Relaxed structures from a DFT study of Sb on Ta's site in Ta2O5 (C2/c)

They can include metastable forms and reference structures, such as a clean host or a free molecule. Learned potentials proposed many of the starting structures, and made any amorphous part.

A periodic cell (O50SbTa19), relaxed in r2SCAN:
70
Lattice="6.4114 -7.3006 0.0282 -7.7548 -2.4335 5.341 -5.068 -7.3006 -5.3974" pbc="T T T"
Ta -0.714 -13.419 -4.12
Ta -3.627 -10.998 -3.959
O -5.369 -6.816 -4.047
Sb -3.569 -6.082 -3.889
O -1.77 -14.95 -3.387
O -1.796 -10.074 -3.377
O 2.093 -11.865 -2.846
O -4.302 -9.479 -2.843
O -0.765 -12.435 -2.555
O -7.178 -10.005 -2.582
O -0.787 -7.547 -2.557
O -3.304 -6.925 -2.052
O -3.287 -11.84 -2.008
O 3.128 -9.385 -1.988
Ta -1.46 -10.947 -1.456
Ta -7.853 -8.504 -1.466
O -6.084 -12.645 -1.377
O -6.077 -7.801 -1.365
Ta -1.403 -6.046 -1.412
O 0.323 -10.235 -1.346
Ta -4.308 -8.52 -1.279
O 0.356 -5.343 -1.337
Ta -4.333 -13.423 -1.243
Ta 2.099 -10.926 -1.249
Ta 2.139 -6.064 -1.243
O -2.445 -14.259 -0.69
O -8.876 -11.812 -0.716
O -2.46 -9.38 -0.704
O 3.968 -6.952 -0.669
O -2.457 -4.522 -0.706
O -4.994 -14.893 -0.196
O -4.973 -10.007 -0.162
O -4.968 -5.137 -0.168
O 1.451 -7.573 -0.145
O 1.449 -2.707 -0.122
O -7.85 -14.328 0.107
O -1.447 -11.886 0.142
O -7.857 -9.465 0.107
O -1.45 -7.033 0.128
O -1.443 -2.166 0.136
O -10.388 -10.073 0.64
O -3.96 -12.52 0.677
O -3.951 -7.643 0.656
O 2.471 -5.22 0.696
O -3.954 -2.78 0.653
Ta -8.532 -10.962 1.223
Ta -8.508 -6.083 1.201
Ta -2.116 -3.671 1.25
O -6.758 -11.669 1.323
O -0.333 -9.233 1.339
Ta -2.114 -8.55 1.254
O -6.746 -6.811 1.311
O -0.343 -4.383 1.328
Ta -4.979 -10.977 1.412
Ta 1.444 -8.521 1.437
Ta -4.969 -6.102 1.403
O -3.131 -10.084 1.983
O -9.547 -7.648 1.957
O -3.137 -5.209 1.986
O -5.632 -9.466 2.527
O 0.78 -7.027 2.537
O -5.647 -4.609 2.53
O -2.117 -7.558 2.807
O -8.528 -5.144 2.788
O -4.619 -6.955 3.348
O -4.62 -2.097 3.343
Ta -2.783 -10.944 3.935
Ta -2.783 -6.056 3.938
O -1.014 -10.228 4.014
Ta -5.656 -3.629 4.095

A periodic cell (O50SbTa19, charge +2), relaxed in r2SCAN:
70
Lattice="6.4114 -7.3006 0.0282 -7.7548 -2.4335 5.341 -5.068 -7.3006 -5.3974" pbc="T T T"
Ta -0.807 -13.398 -4.137
Ta -3.623 -10.97 -3.97
O -5.466 -6.874 -4.039
Sb -3.67 -6.301 -3.992
O -1.806 -14.95 -3.363
O -1.777 -10.063 -3.379
O 2.792 -11.799 -2.941
O -4.304 -9.477 -2.861
O -0.857 -7.411 -2.679
O -0.757 -12.459 -2.546
O -7.177 -10.003 -2.547
O -3.357 -6.947 -2.099
O -3.244 -11.848 -1.991
O 3.125 -9.37 -1.971
Ta -1.452 -10.91 -1.534
O 0.419 -10.337 -1.482
Ta -7.858 -8.482 -1.476
O -6.097 -12.658 -1.354
O -6.085 -7.798 -1.357
Ta -1.444 -6.085 -1.355
Ta -4.337 -8.558 -1.264
Ta 2.096 -6.062 -1.252
O 0.306 -5.359 -1.339
Ta -4.351 -13.401 -1.188
Ta 2.183 -10.854 -1.048
O -8.876 -11.819 -0.726
O -2.438 -9.381 -0.725
O 3.934 -6.961 -0.676
O -2.457 -14.256 -0.608
O -2.439 -4.535 -0.619
O -5.013 -14.923 -0.18
O -4.978 -10.033 -0.164
O -4.942 -5.194 -0.247
O 1.452 -2.741 -0.159
O 1.429 -7.573 -0.139
O -7.858 -14.334 0.116
O -7.844 -9.472 0.09
O -1.351 -11.759 0.17
O -1.432 -7.07 0.155
O -1.462 -2.187 0.169
O -3.928 -12.469 0.644
O -10.382 -10.143 0.584
O -3.945 -7.668 0.639
O 2.457 -5.223 0.694
O -3.979 -2.784 0.659
Ta -8.443 -5.882 1.121
Ta -8.485 -10.959 1.164
O -6.747 -11.703 1.347
O -0.339 -9.26 1.347
Ta -2.124 -8.591 1.268
O -6.774 -6.81 1.296
Ta -2.053 -3.702 1.312
Ta -4.985 -10.954 1.448
Ta -4.973 -6.134 1.367
O -0.312 -4.424 1.382
Ta 1.388 -8.448 1.488
O -3.144 -10.093 2.004
O -3.149 -5.218 1.984
O -9.924 -7.399 2.138
O -5.659 -4.614 2.444
O -5.673 -9.453 2.508
O 0.749 -6.998 2.563
O -2.121 -7.578 2.81
O -8.535 -5.126 2.802
O -4.641 -6.963 3.329
O -4.633 -2.102 3.335
Ta -2.794 -6.091 3.924
Ta -2.775 -10.943 3.978
O -0.999 -10.241 4.046
Ta -5.644 -3.674 4.022

A periodic cell (O50SbTa19, charge -2), relaxed in r2SCAN:
70
Lattice="6.4114 -7.3006 0.0282 -7.7548 -2.4335 5.341 -5.068 -7.3006 -5.3974" pbc="T T T"
Ta -0.814 -13.388 -4.124
O -5.604 -6.942 -4.148
Ta -3.636 -10.952 -3.95
Sb -3.736 -6.079 -3.995
O -1.826 -14.935 -3.355
O -1.766 -10.09 -3.394
O 1.99 -11.721 -2.862
O -4.263 -9.411 -2.856
O -7.174 -9.973 -2.579
O -0.807 -7.563 -2.558
O -0.755 -12.442 -2.521
O -3.276 -11.792 -2.025
O 3.144 -9.364 -1.967
O -3.261 -6.964 -1.739
Ta -7.852 -8.482 -1.452
O -6.083 -12.573 -1.416
Ta -1.445 -10.953 -1.436
Ta -1.477 -6.067 -1.41
Ta -4.348 -13.395 -1.26
O 0.315 -10.192 -1.294
O -6.072 -7.784 -1.348
Ta 2.095 -6.052 -1.257
O 0.333 -5.371 -1.292
Ta 2.094 -10.912 -1.247
Ta -4.295 -8.505 -1.238
O -8.819 -11.853 -0.79
O -2.469 -14.255 -0.666
O -2.447 -9.395 -0.67
O 3.924 -6.933 -0.69
O -2.464 -4.498 -0.676
O -5.118 -14.836 -0.364
O 1.454 -7.591 -0.154
O -4.951 -5.143 -0.173
O 1.441 -2.743 -0.164
O -4.954 -10.023 -0.145
O -7.868 -14.307 0.128
O -1.425 -11.879 0.146
O -7.81 -9.455 0.106
O -1.448 -2.165 0.127
O -1.391 -7.024 0.205
O -10.245 -10.238 0.506
O -3.954 -12.527 0.679
O -3.958 -7.681 0.734
O 2.407 -5.206 0.683
O -3.951 -2.76 0.705
Ta -8.545 -10.962 1.209
Ta -2.096 -8.535 1.247
O -6.737 -11.675 1.291
O -6.737 -6.799 1.313
Ta -8.522 -6.088 1.252
Ta -2.131 -3.656 1.257
Ta -4.979 -10.98 1.436
O -0.328 -9.26 1.382
Ta 1.432 -8.505 1.448
Ta -4.967 -6.1 1.409
O -0.344 -4.339 1.35
O -3.134 -10.071 2.007
O -3.103 -5.225 1.973
O -9.41 -7.554 2.102
O -5.672 -9.466 2.514
O 0.781 -6.973 2.498
O -5.603 -4.613 2.502
O -2.105 -7.589 2.833
O -8.491 -5.056 2.787
O -4.617 -2.078 3.35
O -4.621 -6.96 3.353
Ta -2.746 -6.077 3.933
Ta -2.766 -10.894 3.954
O -0.98 -10.214 4.042
Ta -5.622 -3.639 4.103

A periodic cell (O50SbTa19, charge -1, atomic moments summing to 0.9 μB), relaxed in r2SCAN:
70
Lattice="6.4114 -7.3006 0.0282 -7.7548 -2.4335 5.341 -5.068 -7.3006 -5.3974" pbc="T T T"
Ta -0.749 -13.411 -4.126
O -5.47 -6.9 -4.063
Ta -3.629 -10.981 -3.958
Sb -3.627 -6.081 -3.932
O -1.792 -14.946 -3.374
O -1.783 -10.08 -3.388
O 2.037 -11.794 -2.858
O -4.287 -9.456 -2.849
O -7.173 -9.995 -2.582
O -0.791 -7.555 -2.56
O -0.762 -12.439 -2.544
O -3.281 -11.819 -2.018
O 3.135 -9.379 -1.978
O -3.286 -6.942 -1.93
Ta -7.847 -8.496 -1.466
O -6.084 -12.611 -1.395
Ta -1.456 -10.957 -1.449
O -6.073 -7.794 -1.352
Ta -1.429 -6.055 -1.412
Ta -4.339 -13.411 -1.257
O 0.318 -10.216 -1.325
Ta -4.297 -8.511 -1.265
O 0.348 -5.354 -1.324
Ta 2.093 -10.921 -1.246
Ta 2.123 -6.065 -1.247
O -2.452 -14.258 -0.683
O -8.85 -11.837 -0.747
O -2.455 -9.389 -0.69
O 3.955 -6.949 -0.676
O -2.459 -4.515 -0.693
O -5.049 -14.881 -0.298
O -4.966 -10.016 -0.155
O 1.453 -7.585 -0.154
O -4.958 -5.14 -0.169
O 1.442 -2.726 -0.144
O -7.845 -14.328 0.113
O -1.432 -11.883 0.147
O -7.838 -9.465 0.1
O -1.442 -2.171 0.131
O -1.426 -7.034 0.157
O -10.325 -10.152 0.574
O -3.958 -12.526 0.673
O -3.95 -7.66 0.684
O 2.445 -5.215 0.685
O -3.95 -2.772 0.676
Ta -8.536 -10.965 1.215
Ta -2.106 -8.545 1.248
Ta -8.517 -6.091 1.215
O -6.748 -11.676 1.306
O -6.742 -6.812 1.307
O -0.341 -4.37 1.337
Ta -2.12 -3.668 1.252
Ta -4.978 -10.978 1.418
O -0.329 -9.246 1.354
Ta 1.442 -8.517 1.441
Ta -4.97 -6.104 1.408
O -3.132 -10.081 1.994
O -9.491 -7.61 2.019
O -3.118 -5.219 1.981
O -5.647 -9.469 2.521
O 0.784 -6.997 2.509
O -5.625 -4.619 2.519
O -2.104 -7.573 2.815
O -8.514 -5.114 2.785
O -4.614 -6.964 3.346
O -4.62 -2.092 3.341
Ta -2.776 -10.932 3.937
Ta -2.767 -6.068 3.933
O -0.999 -10.226 4.021
Ta -5.64 -3.635 4.098

A periodic cell (O50SbTa19, charge +2), relaxed in r2SCAN:
70
Lattice="6.4114 -7.3006 0.0282 -7.7548 -2.4335 5.341 -5.068 -7.3006 -5.3974" pbc="T T T"
O -5.34 -6.814 -4.151
Ta -0.697 -13.417 -4.14
Sb -3.528 -6.113 -4.123
Ta -3.566 -10.936 -3.987
O -1.772 -14.943 -3.386
O -1.756 -10.08 -3.401
O -4.225 -9.398 -2.856
O -0.745 -12.447 -2.566
O -7.163 -9.982 -2.55
O -1.003 -7.521 -2.58
O -4.265 -5.243 -2.41
O -3.249 -11.792 -2.015
O 3.103 -9.486 -2.035
O -3.506 -6.547 -2.036
Ta -1.426 -10.938 -1.485
Ta -7.859 -8.471 -1.473
O -6.092 -12.58 -1.4
O 0.409 -10.302 -1.44
O -6.085 -7.774 -1.355
Ta -1.355 -5.98 -1.424
Ta -4.328 -13.293 -1.278
O 0.389 -5.326 -1.332
Ta -4.405 -8.666 -1.175
Ta 2.166 -6.088 -1.217
Ta 2.14 -10.897 -0.988
O -2.485 -14.238 -0.708
O -8.87 -11.801 -0.714
O -2.458 -9.369 -0.731
O 3.969 -6.978 -0.686
O -2.422 -4.496 -0.65
O -5.079 -14.8 -0.283
O -5.053 -10.103 -0.199
O 1.453 -7.591 -0.16
O 1.448 -2.713 -0.172
O -4.993 -5.131 -0.065
O -7.834 -14.319 0.105
O -1.436 -11.866 0.125
O -7.872 -9.436 0.12
O -1.469 -7.022 0.081
O -1.456 -2.179 0.141
O -10.394 -10.117 0.589
O -3.962 -7.686 0.627
O -3.975 -12.505 0.652
O 2.495 -5.208 0.689
O -3.965 -2.778 0.687
Ta -8.51 -10.95 1.189
Ta -2.101 -8.547 1.233
Ta -8.5 -6.062 1.161
O -0.323 -9.229 1.322
O -6.767 -6.847 1.309
Ta -2.035 -3.693 1.314
O -6.76 -11.673 1.366
O -0.28 -4.369 1.39
Ta -4.976 -11.002 1.495
Ta 1.413 -8.428 1.493
Ta -4.985 -6.175 1.452
O -9.613 -7.611 1.898
O -3.139 -10.088 1.977
O -3.127 -5.202 1.994
O -5.637 -9.459 2.517
O 0.752 -6.949 2.507
O -5.665 -4.637 2.498
O -2.107 -7.545 2.781
O -8.54 -5.158 2.776
O -4.632 -2.076 3.33
O -4.604 -6.962 3.353
Ta -2.737 -10.962 3.938
Ta -2.766 -6.06 3.926
O -0.997 -10.232 4.002
Ta -5.634 -3.654 4.035

A periodic cell (O120SbTa47), relaxed in r2SCAN:
168
Lattice="-12.8228 0 -0.0563 -3.7247 7.3006 -10.7666 -3.7247 -7.3006 -10.7666" pbc="T T T"
O -17.829 -0.339 -20.896
O -7.755 0.487 -20.182
O -10.57 -0.348 -19.545
O -13.086 0.266 -19
O -15.989 -0.255 -18.739
O -12.074 -2.089 -18.178
O -18.507 0.373 -18.244
Ta -10.236 -1.203 -17.601
Ta -16.609 1.25 -17.603
O -8.46 -0.496 -17.499
O -14.853 1.955 -17.523
Ta -6.693 -1.215 -17.411
Ta -13.075 1.224 -17.426
O -17.667 -2.079 -16.898
O -11.248 0.344 -16.852
O -17.657 2.776 -16.894
O -7.356 -2.707 -16.304
O -13.76 -0.273 -16.309
O -7.347 2.166 -16.304
O -16.655 0.265 -16.06
O -10.237 -2.168 -16.032
O -10.237 2.698 -16.025
O -12.746 -2.785 -15.498
O -6.336 -0.341 -15.483
O -12.745 2.087 -15.485
Ta -10.908 -3.673 -14.917
O -15.551 -1.944 -14.858
Ta -17.327 -1.246 -14.941
Ta -10.907 1.201 -14.901
O -15.544 2.923 -14.852
Ta -17.319 3.633 -14.942
O -9.131 -4.381 -14.825
O -9.13 0.494 -14.819
Ta -13.768 3.635 -14.753
Ta -7.359 -3.677 -14.727
Ta -13.77 -1.253 -14.741
Ta -7.354 1.202 -14.733
O -5.52 -2.78 -14.154
O -11.927 -0.349 -14.172
O -5.514 2.087 -14.152
O -11.927 4.523 -14.171
O -14.429 -4.603 -13.653
O -8.026 -2.169 -13.617
O -14.438 0.262 -13.638
O -8.024 2.703 -13.615
O -14.437 5.136 -13.637
O -17.323 -5.131 -13.38
O -17.326 -0.268 -13.381
O -17.322 4.597 -13.374
O -10.907 -2.707 -13.348
O -10.911 2.17 -13.335
O -7.008 -4.52 -12.786
O -13.421 -2.106 -12.803
O -7.012 0.342 -12.789
O -13.421 2.781 -12.806
O -7.008 5.211 -12.784
Ta -11.57 -6.069 -12.232
Ta -5.164 -3.629 -12.198
O -16.22 -2.915 -12.174
Ta -11.594 -1.206 -12.239
Ta -5.171 1.235 -12.204
O -16.216 1.938 -12.167
Ta -11.585 3.678 -12.223
Ta -5.17 6.101 -12.2
O -9.794 -5.363 -12.135
O -9.812 -0.504 -12.142
Ta -14.439 1.234 -12.074
O -9.805 4.376 -12.133
Ta -14.446 6.118 -12.073
Ta -8.018 -6.063 -12.036
Ta -14.465 -3.689 -12.041
Ta -8.033 -1.201 -12.047
Ta -8.029 3.669 -12.046
O -12.573 -4.525 -11.482
O -6.188 -2.086 -11.466
O -12.597 0.346 -11.492
O -6.186 2.779 -11.466
O -12.602 5.224 -11.479
O -15.122 -5.158 -10.989
O -15.104 -0.269 -10.955
O -15.106 4.602 -10.959
O -8.693 -2.708 -10.928
O -8.695 2.163 -10.931
O -8.689 7.03 -10.926
O -11.575 -7.033 -10.661
O -11.572 -2.158 -10.651
O -11.584 2.706 -10.658
O -5.165 -4.596 -10.63
O -5.172 0.268 -10.637
O -5.171 5.134 -10.634
O -7.668 -5.215 -10.097
O -14.085 -2.785 -10.118
O -7.683 -0.349 -10.102
O -14.091 2.087 -10.127
O -7.68 4.519 -10.098
Ta -12.231 -3.651 -9.561
Ta -5.787 -6.116 -9.515
Ta -5.84 -1.239 -9.52
O -10.474 0.492 -9.455
Ta -12.249 1.196 -9.547
Ta -5.837 3.629 -9.518
Ta -12.249 6.074 -9.541
O -10.469 -4.38 -9.449
Ta -8.687 -3.681 -9.362
O -4.062 -1.939 -9.427
Ta -15.106 -1.24 -9.39
Ta -8.697 1.196 -9.363
O -4.059 2.928 -9.427
Ta -15.105 3.632 -9.396
O -10.474 5.372 -9.443
Ta -8.689 6.067 -9.357
Sb -15.047 -6.085 -9.316
O -13.267 -5.22 -8.803
O -6.853 -2.784 -8.779
O -13.264 -0.347 -8.809
O -6.856 2.086 -8.783
O -13.269 4.527 -8.809
O -2.971 -4.566 -8.24
O -9.359 -2.175 -8.241
O -2.951 0.266 -8.218
O -9.365 2.701 -8.248
O -2.959 5.137 -8.217
O -12.253 -2.709 -7.977
O -5.841 -0.269 -7.953
O -12.253 2.167 -7.979
O -5.837 -5.138 -7.947
O -5.839 4.595 -7.949
O -8.348 -4.53 -7.407
O -14.76 -2.084 -7.439
O -8.349 0.343 -7.417
O -14.764 2.782 -7.446
Ta -12.919 -1.199 -6.861
Ta -12.921 3.67 -6.866
Ta -6.506 -3.643 -6.833
O -11.141 -0.499 -6.772
Ta -6.509 1.233 -6.835
O -11.145 4.375 -6.77
O -4.729 -2.926 -6.739
Ta -9.363 -1.203 -6.678
Ta -2.955 1.235 -6.652
O -4.732 1.939 -6.743
Ta -9.369 3.665 -6.677
Ta -2.956 -3.627 -6.65
O -7.524 -2.094 -6.095
O -13.936 0.347 -6.125
O -7.526 2.778 -6.098
O -10.036 -2.704 -5.556
O -10.035 2.161 -5.567
O -3.625 -0.268 -5.533
O -12.924 -2.167 -5.294
O -6.511 0.267 -5.267
O -12.929 2.706 -5.296
O -2.612 -2.782 -4.71
O -9.019 -0.348 -4.732
O -2.614 2.087 -4.704
Ta -7.182 -1.238 -4.151
Ta -13.593 1.197 -4.178
O -5.404 -1.942 -4.057
O -11.818 0.491 -4.091
Ta -3.63 -1.232 -3.964
Ta -10.042 1.201 -3.992
O -1.787 -0.348 -3.384
O -8.193 2.084 -3.411
O -4.29 0.266 -2.84
O -7.175 -0.272 -2.582
O -9.684 0.343 -2.052
O -12.495 -0.489 -1.412
O -2.451 0.347 -0.693

A periodic cell (O120SbTa47, charge +2), relaxed in r2SCAN:
168
Lattice="-12.8228 0 -0.0563 -3.7247 7.3006 -10.7666 -3.7247 -7.3006 -10.7666" pbc="T T T"
O -17.824 -0.4 -20.939
O -7.85 0.44 -20.161
O -10.598 -0.354 -19.541
O -13.098 0.264 -19.007
O -16.054 -0.109 -18.856
O -18.557 0.358 -18.283
O -12.076 -2.09 -18.175
Ta -10.24 -1.218 -17.592
O -8.467 -0.513 -17.491
Ta -16.625 1.222 -17.542
O -14.875 1.938 -17.517
Ta -6.715 -1.263 -17.392
Ta -13.081 1.213 -17.435
O -17.667 -2.08 -16.893
O -11.249 0.348 -16.861
O -17.618 2.78 -16.81
O -7.3 2.13 -16.374
O -7.367 -2.736 -16.294
O -13.761 -0.271 -16.305
O -10.239 -2.166 -16.012
O -16.624 0.235 -16.034
O -10.206 2.721 -16.035
O -12.75 -2.783 -15.487
O -6.32 -0.346 -15.492
O -12.713 2.083 -15.502
Ta -10.919 -3.667 -14.907
Ta -17.342 -1.284 -14.916
Ta -10.875 1.218 -14.935
Ta -17.218 3.621 -14.887
O -9.145 -4.392 -14.807
O -15.558 -1.968 -14.845
O -9.103 0.506 -14.846
Ta -7.329 1.21 -14.751
O -15.483 2.893 -14.822
Ta -13.703 3.633 -14.775
Ta -7.38 -3.696 -14.701
Ta -13.794 -1.264 -14.739
O -11.912 -0.339 -14.18
O -5.49 2.102 -14.157
O -11.909 4.53 -14.177
O -5.525 -2.799 -14.136
O -7.997 2.72 -13.652
O -14.439 5.134 -13.695
O -14.42 -4.609 -13.618
O -8.021 -2.17 -13.611
O -14.423 0.256 -13.632
O -17.328 -5.136 -13.356
O -17.327 -0.278 -13.377
O -10.892 2.167 -13.354
O -10.906 -2.707 -13.327
O -17.298 4.611 -13.345
O -7.019 -4.523 -12.765
O -13.413 -2.116 -12.794
O -7.005 0.35 -12.811
O -13.399 2.79 -12.815
O -7 5.225 -12.789
Ta -11.58 -1.133 -12.328
Ta -11.585 -6.067 -12.232
Ta -5.167 -3.638 -12.178
O -9.798 -0.478 -12.178
Ta -5.164 1.234 -12.204
O -16.214 1.948 -12.184
Ta -11.559 3.664 -12.231
Ta -5.166 6.117 -12.187
O -9.815 -5.34 -12.115
O -16.218 -2.933 -12.15
Ta -14.434 1.254 -12.08
Ta -8.013 3.661 -12.06
O -9.786 4.377 -12.144
Ta -14.443 6.075 -12.126
Ta -8.05 -6.046 -12.011
Ta -14.468 -3.692 -12.012
Ta -8.018 -1.192 -12.047
O -6.187 -2.088 -11.465
O -12.59 0.362 -11.502
O -6.177 2.782 -11.471
O -12.587 5.223 -11.482
O -12.585 -4.524 -11.396
O -15.14 -5.193 -10.962
O -15.109 -0.235 -10.95
O -15.092 4.579 -10.986
O -8.701 -2.693 -10.922
O -8.683 2.164 -10.948
O -8.704 7.032 -10.925
O -11.574 -7.048 -10.675
O -11.565 2.712 -10.66
O -5.165 -4.596 -10.601
O -11.494 -2.022 -10.634
O -5.166 0.269 -10.636
O -5.174 5.146 -10.625
O -14.066 -2.72 -10.152
O -7.694 -5.211 -10.088
O -7.674 -0.342 -10.108
O -14.077 2.097 -10.13
O -7.677 4.52 -10.109
Ta -12.179 -3.428 -9.65
Ta -12.218 6.045 -9.569
Ta -5.884 -6.097 -9.52
Ta -5.833 -1.23 -9.518
O -10.464 0.505 -9.453
Ta -12.239 1.206 -9.544
Ta -5.828 3.629 -9.52
Sb -15.146 -6.296 -9.403
O -10.506 -4.352 -9.437
O -4.051 -1.937 -9.427
Ta -15.117 -1.186 -9.38
Ta -8.689 1.208 -9.368
O -4.051 2.931 -9.431
Ta -15.099 3.634 -9.403
O -10.469 5.35 -9.415
Ta -8.676 6.055 -9.358
Ta -8.716 -3.647 -9.345
O -6.854 -2.783 -8.785
O -13.257 -0.329 -8.792
O -6.847 2.09 -8.783
O -13.26 4.544 -8.8
O -13.649 -4.957 -8.623
O -15.09 -4.501 -8.377
O -9.363 -2.151 -8.242
O -2.957 0.295 -8.213
O -9.358 2.707 -8.248
O -2.958 5.141 -8.231
O -12.256 -2.674 -7.964
O -12.243 2.176 -7.976
O -5.834 -5.152 -7.943
O -5.834 -0.269 -7.947
O -5.842 4.593 -7.946
O -8.329 -4.522 -7.405
O -14.757 -2.049 -7.42
O -8.339 0.354 -7.418
O -14.758 2.79 -7.442
Ta -6.505 -3.634 -6.851
O -4.639 -3.034 -6.852
Ta -12.913 3.669 -6.859
Ta -12.901 -1.173 -6.836
Ta -6.505 1.244 -6.836
O -11.145 4.391 -6.765
Ta -9.348 -1.179 -6.667
O -11.126 -0.48 -6.747
O -4.727 1.949 -6.732
Ta -9.372 3.664 -6.674
Ta -2.951 1.259 -6.637
Ta -2.864 -3.526 -6.452
O -7.493 -2.082 -6.106
O -13.931 0.359 -6.112
O -7.528 2.781 -6.086
O -10.004 -2.711 -5.578
O -10.04 2.167 -5.557
O -3.613 -0.268 -5.526
O -12.925 -2.166 -5.27
O -6.502 0.28 -5.264
O -12.927 2.715 -5.28
O -2.612 -2.774 -4.704
O -9.008 -0.342 -4.726
O -2.616 2.085 -4.687
Ta -7.168 -1.215 -4.15
Ta -13.586 1.211 -4.166
O -5.39 -1.937 -4.072
O -11.816 0.493 -4.074
Ta -10.045 1.207 -3.983
Ta -3.655 -1.151 -3.911
O -1.789 -0.337 -3.371
O -8.203 2.09 -3.387
O -4.335 0.309 -2.85
O -7.161 -0.26 -2.574
O -9.683 0.331 -2.048
O -12.48 -0.488 -1.385
O -2.478 0.355 -0.698

A periodic cell (O120SbTa47, charge -2), relaxed in r2SCAN:
168
Lattice="-12.8228 0 -0.0563 -3.7247 7.3006 -10.7666 -3.7247 -7.3006 -10.7666" pbc="T T T"
O -8.004 0.374 -20.308
O -10.638 -0.344 -19.526
O -13.137 0.251 -19.004
O -16.024 -0.275 -18.746
O -12.084 -2.098 -18.182
O -18.467 0.327 -17.916
Ta -10.234 -1.192 -17.614
Ta -16.681 1.223 -17.599
O -8.459 -0.498 -17.5
O -14.867 1.911 -17.459
Ta -6.68 -1.21 -17.38
Ta -13.111 1.224 -17.431
O -17.658 -2.111 -16.853
O -11.245 0.34 -16.865
O -17.673 2.801 -16.857
O -7.358 -2.724 -16.287
O -13.744 -0.296 -16.311
O -7.342 2.157 -16.292
O -10.247 -2.17 -16.043
O -16.608 0.27 -15.98
O -10.242 2.695 -16.023
O -12.749 -2.798 -15.497
O -12.738 2.065 -15.492
O -6.349 -0.382 -15.393
Ta -10.904 -3.669 -14.915
Ta -17.302 -1.223 -14.926
Ta -10.903 1.177 -14.925
Ta -17.327 3.643 -14.927
O -9.13 -4.381 -14.819
O -15.538 -1.97 -14.836
O -9.119 0.48 -14.829
O -15.553 2.925 -14.837
Ta -13.769 3.617 -14.766
Ta -7.353 -3.67 -14.708
Ta -13.766 -1.26 -14.734
Ta -7.348 1.192 -14.721
O -11.924 -0.354 -14.189
O -11.898 4.485 -14.2
O -5.525 -2.786 -14.134
O -5.507 2.084 -14.132
O -14.409 -4.552 -13.699
O -14.394 5.103 -13.673
O -8.036 -2.162 -13.606
O -14.444 0.259 -13.632
O -8.014 2.699 -13.606
O -17.333 -5.127 -13.366
O -17.338 4.614 -13.359
O -10.899 -2.709 -13.347
O -17.324 -0.284 -13.334
O -10.888 2.129 -13.35
O -7.027 -4.518 -12.774
O -13.404 -2.078 -12.814
O -7.015 0.354 -12.762
O -13.406 2.749 -12.821
O -7.014 5.225 -12.771
Ta -11.605 -6.068 -12.221
O -9.836 -5.345 -12.156
Ta -5.169 -3.609 -12.198
O -16.243 -2.851 -12.196
Ta -11.609 -1.217 -12.227
O -9.817 -0.489 -12.151
Ta -5.167 1.227 -12.192
O -16.214 1.934 -12.153
Ta -11.556 3.635 -12.238
Ta -5.168 6.13 -12.181
Ta -8.062 -6.059 -12.053
Ta -14.502 -3.678 -12.058
Ta -14.434 1.231 -12.068
O -9.787 4.363 -12.146
Ta -14.421 6.078 -12.076
Ta -8.052 -1.189 -12.04
Ta -8.013 3.673 -12.039
O -12.547 5.155 -11.556
O -12.624 -4.537 -11.461
O -6.197 -2.072 -11.457
O -12.604 0.345 -11.483
O -6.182 2.779 -11.457
O -15.27 -5.117 -11.163
O -15.118 4.53 -11.006
O -8.705 -2.684 -10.916
O -15.103 -0.27 -10.938
O -8.693 2.162 -10.924
O -8.719 7.034 -10.934
O -11.545 -7.034 -10.66
O -11.568 -2.145 -10.656
O -11.566 2.681 -10.656
O -5.217 -4.566 -10.623
O -5.178 0.28 -10.612
O -5.18 5.125 -10.637
O -13.978 6.761 -10.274
O -7.755 -5.201 -10.123
O -14.109 -2.794 -10.121
O -7.688 -0.343 -10.089
O -14.089 2.086 -10.116
O -7.683 4.519 -10.095
Ta -12.278 6.066 -9.558
Ta -5.91 -6.087 -9.527
Ta -12.267 -3.665 -9.522
Ta -5.851 -1.237 -9.515
Ta -12.253 1.197 -9.539
Ta -5.842 3.629 -9.516
O -10.477 5.331 -9.477
Sb -15.237 -6.085 -9.422
O -10.48 -4.358 -9.447
O -4.072 -1.925 -9.421
Ta -15.109 -1.242 -9.373
O -10.476 0.485 -9.441
Ta -8.704 1.2 -9.354
O -4.062 2.935 -9.404
Ta -15.106 3.648 -9.394
Ta -8.732 6.063 -9.361
Ta -8.719 -3.656 -9.344
O -6.861 -2.777 -8.771
O -13.28 -0.337 -8.8
O -6.857 2.086 -8.775
O -13.254 4.489 -8.804
O -13.136 -5.123 -8.653
O -3.092 -4.437 -8.258
O -9.374 -2.142 -8.238
O -2.963 0.269 -8.207
O -9.37 2.704 -8.247
O -2.91 5.173 -8.229
O -12.224 -2.633 -7.98
O -12.252 2.15 -7.961
O -5.836 4.601 -7.952
O -5.853 -5.13 -7.929
O -5.848 -0.27 -7.944
O -8.372 -4.524 -7.413
O -14.754 -2.07 -7.421
O -8.353 0.351 -7.408
O -14.768 2.78 -7.433
Ta -12.926 3.665 -6.855
Ta -6.5 -3.641 -6.828
Ta -12.914 -1.192 -6.846
Ta -6.514 1.23 -6.825
O -11.149 4.371 -6.764
O -4.751 -2.904 -6.673
Ta -9.37 -1.194 -6.656
O -11.141 -0.47 -6.734
O -4.737 1.94 -6.734
Ta -9.371 3.668 -6.673
Ta -2.962 -3.629 -6.646
Ta -2.959 1.236 -6.64
O -7.535 -2.086 -6.093
O -13.944 0.357 -6.111
O -7.527 2.776 -6.099
O -10.04 -2.719 -5.574
O -10.034 2.146 -5.583
O -3.627 -0.267 -5.526
O -12.921 -2.151 -5.272
O -6.513 0.262 -5.261
O -12.921 2.695 -5.286
O -2.614 -2.763 -4.662
O -9.024 -0.348 -4.722
O -2.615 2.086 -4.69
Ta -13.599 1.202 -4.165
Ta -7.194 -1.248 -4.14
O -11.822 0.499 -4.069
O -5.411 -1.94 -4.041
Ta -3.638 -1.232 -3.953
Ta -10.048 1.218 -3.986
O -1.796 -0.336 -3.366
O -8.195 2.085 -3.418
O -4.324 0.279 -2.86
O -7.199 -0.275 -2.577
O -9.702 0.346 -2.066
O -12.473 -0.514 -1.412
O -2.513 0.355 -0.724
